Relaxed structures: P-3m1 La2O2S(0001) on P-3m1 Pr2O3(0001)

1 cell of La2O2S(0001) on 1 of Pr2O3(0001), with [1-210] along [11-20]; the film is strained by −4.0% and −4.0% in the plane and +3.6% along its normal. The learned potential PET-MAD placed the film on the substrate, for up to three pairs of terminations. DFT then relaxed up to 6 Å on each side of the interface, with the rest of the substrate held and the rest of the film rigid, and the same atoms of each slab alone.

The interface (6 La, 15 O, 6 Pr and 3 S atoms), relaxed in r2SCAN+rVV10:
30
Lattice="3.8818 0 0 -1.9409 3.3617 0 0 0 51.2" pbc="T T F"
O -0.001 2.239 6.53
Pr 1.939 1.116 7.186
O 0.003 0.006 8.739
Pr -0.002 2.24 10.254
O 1.943 1.121 10.937
O 0 2.241 12.728
Pr 1.941 1.121 13.377
O 0 0 14.864
Pr 0 2.241 16.352
O 1.941 1.121 17.001
O 0 2.242 18.769
Pr 1.941 1.122 19.419
O 0 0.002 20.92
Pr 0 2.245 22.419
O 1.941 1.125 23.074
O 0 2.246 24.862
La 1.941 1.126 25.546
S 0 0.006 27.554
La 0 2.249 29.559
O 1.941 1.128 30.245
O 0 2.248 32.062
La 1.94 1.128 32.743
S -0.001 0.008 34.744
La 0 2.249 36.746
O 1.941 1.128 37.426
O 0 2.248 39.243
La 1.939 1.123 39.921
S 3.878 0.005 41.926
La -0.002 2.244 43.938
O 1.94 1.124 44.58

The strained slab of P-3m1 La2O2S(0001) alone (6 La, 6 O and 3 S atoms), relaxed in r2SCAN+rVV10:
15
Lattice="3.8818 0 0 -1.9409 3.3617 0 0 0 33.6" pbc="T T F"
O 0.001 2.257 6.969
La 1.942 1.137 7.616
S 0.002 0.017 9.615
La 0.002 2.257 11.616
O 1.943 1.137 12.3
O 0.002 2.257 14.117
La 1.942 1.137 14.798
S 0.001 0.017 16.799
La 0.002 2.258 18.801
O 1.943 1.137 19.482
O 0.002 2.257 21.299
La 1.942 1.132 21.976
S -0.002 0.014 23.981
La 0 2.253 25.993
O 1.942 1.133 26.636
